Relaxed structures: Pm-3m CsPbBr3(100) on Fm-3m PbS(100)

1 cell of CsPbBr3(100) on 2 of PbS(100), with [001] along [001]; the film is strained by +1.1% and +1.1% in the plane and −0.1% along its normal. The learned potential PET-MAD placed the film on the substrate, for up to three pairs of terminations. DFT then relaxed up to 6 Å on each side of the interface, with the rest of the substrate held and the rest of the film rigid, and the same atoms of each slab alone.

The interface (12 Br, 4 Cs, 20 Pb and 16 S atoms), relaxed in r2SCAN+rVV10:
52
Lattice="4.2033 4.2033 0 -4.2033 4.2033 0 0 0 57.6" pbc="T T F"
S 0.006 0.008 6.626
Pb -2.097 2.104 6.58
S 0.006 4.211 6.626
Pb -2.097 6.307 6.58
S -2.096 2.099 9.357
Pb -4.201 4.201 9.401
Pb 0.003 4.201 9.401
S -2.096 6.302 9.357
S 0 0 12.51
Pb -2.102 2.102 12.51
Pb 2.102 2.102 12.51
S 0 4.203 12.51
Pb 0 0 15.482
S -2.102 2.102 15.482
S 2.102 2.102 15.482
Pb 0 4.203 15.482
S 0 0 18.454
Pb -2.102 2.102 18.454
Pb 2.102 2.102 18.454
S 0 4.203 18.454
Pb 0 0 21.427
S -2.102 2.102 21.427
S 2.102 2.102 21.427
Pb 0 4.203 21.427
Pb 2.101 2.104 24.407
Pb -2.099 2.106 24.516
S -4.194 4.21 24.48
S 0.006 4.203 24.472
Pb -0.004 0.007 27.347
S -2.068 2.145 27.301
Pb -0.028 4.178 27.348
S -2.112 6.294 27.413
Pb -2.104 6.3 30.334
Br -0.018 4.18 30.626
Br -0.003 8.402 30.627
Br 2.101 2.104 33.307
Cs 2.112 6.281 33.403
Br 0.002 4.197 36.256
Pb -2.1 6.299 36.256
Br 0.002 8.401 36.256
Br -2.1 6.299 39.193
Cs 2.104 6.299 39.193
Br 0.002 4.197 42.131
Pb -2.1 6.299 42.131
Br 0.002 8.401 42.131
Br -2.1 6.299 45.068
Cs 2.104 6.299 45.068
Br -0.011 4.193 47.958
Br 4.198 4.205 47.953
Pb 2.098 2.104 48.134
Cs -2.098 2.099 50.363
Br 2.083 2.098 51.02

The strained slab of Pm-3m CsPbBr3(100) alone (12 Br, 4 Cs and 4 Pb atoms), relaxed in r2SCAN+rVV10:
20
Lattice="4.2033 4.2033 0 -4.2033 4.2033 0 0 0 33.6" pbc="T T F"
Pb -2.091 6.3 6.548
Br 0.003 4.194 6.847
Br -0.002 8.39 6.852
Br -2.112 6.29 9.344
Cs 2.115 6.286 9.287
Br 0.002 4.197 12.322
Pb -2.1 6.299 12.322
Br 0.002 8.401 12.322
Br -2.1 6.299 15.26
Cs 2.104 6.299 15.26
Br 0.002 4.197 18.198
Pb -2.1 6.299 18.198
Br 0.002 8.401 18.198
Br -2.1 6.299 21.135
Cs 2.104 6.299 21.135
Br -0.011 4.193 24.024
Br 4.198 4.205 24.019
Pb 2.098 2.104 24.201
Cs -2.098 2.099 26.43
Br 2.083 2.098 27.087

The interface (12 Br, 4 Cs, 20 Pb and 16 S atoms), relaxed in r2SCAN+rVV10:
52
Lattice="4.2033 4.2033 0 -4.2033 4.2033 0 0 0 57.6" pbc="T T F"
Pb -2.097 2.104 6.61
Pb -2.097 6.307 6.61
S 0.006 0.008 6.656
S 0.006 4.211 6.656
S -2.096 2.099 9.387
Pb -4.201 4.201 9.431
Pb 0.003 4.201 9.431
S -2.096 6.302 9.387
S 0 0 12.54
Pb -2.102 2.102 12.54
Pb 2.102 2.102 12.54
S 0 4.203 12.54
Pb 0 0 15.512
S -2.102 2.102 15.512
S 2.102 2.102 15.512
Pb 0 4.203 15.512
S 0 0 18.484
Pb -2.102 2.102 18.484
Pb 2.102 2.102 18.484
S 0 4.203 18.484
Pb 0 0 21.456
S -2.102 2.102 21.456
S 2.102 2.102 21.456
Pb 0 4.203 21.456
Pb 2.061 6.311 24.548
S -0.011 0.035 24.587
S -0.009 4.18 24.634
Pb -2.086 6.305 24.561
S 2.102 6.304 27.309
Pb -0.02 0.121 27.403
S 2.071 2.115 27.361
Pb -0.01 4.038 27.39
Br -0.184 1.612 30.475
Cs -0.623 6.096 30.983
Pb -0.416 1.755 33.37
Br 1.583 3.956 33.44
Br -2.535 3.841 33.477
Br -0.387 1.727 36.373
Cs -0.387 5.93 36.373
Pb -0.387 1.727 39.311
Br -2.489 3.828 39.311
Br 1.715 3.828 39.311
Br -0.387 1.727 42.248
Cs -0.387 5.93 42.248
Pb -0.387 1.727 45.186
Br -2.489 3.828 45.186
Br 1.715 3.828 45.186
Br -0.389 1.722 48.175
Cs -0.381 5.92 48.183
Br 1.704 3.823 50.643
Br -2.493 3.822 50.654
Pb -0.393 1.725 50.99

The strained slab of Pm-3m CsPbBr3(100) alone (12 Br, 4 Cs and 4 Pb atoms), relaxed in r2SCAN+rVV10:
20
Lattice="4.2033 4.2033 0 -4.2033 4.2033 0 0 0 33.6" pbc="T T F"
Br -0.423 1.86 6.538
Cs -0.379 5.802 7.218
Pb -0.397 1.717 9.43
Br -2.525 3.785 9.572
Br 1.737 3.783 9.575
Br -0.387 1.727 12.47
Cs -0.387 5.93 12.47
Pb -0.387 1.727 15.408
Br -2.489 3.828 15.408
Br 1.715 3.828 15.408
Br -0.387 1.727 18.346
Cs -0.387 5.93 18.346
Pb -0.387 1.727 21.283
Br -2.489 3.828 21.283
Br 1.715 3.828 21.283
Br -0.389 1.722 24.272
Cs -0.381 5.92 24.28
Br 1.704 3.823 26.74
Br -2.493 3.822 26.751
Pb -0.393 1.725 27.087
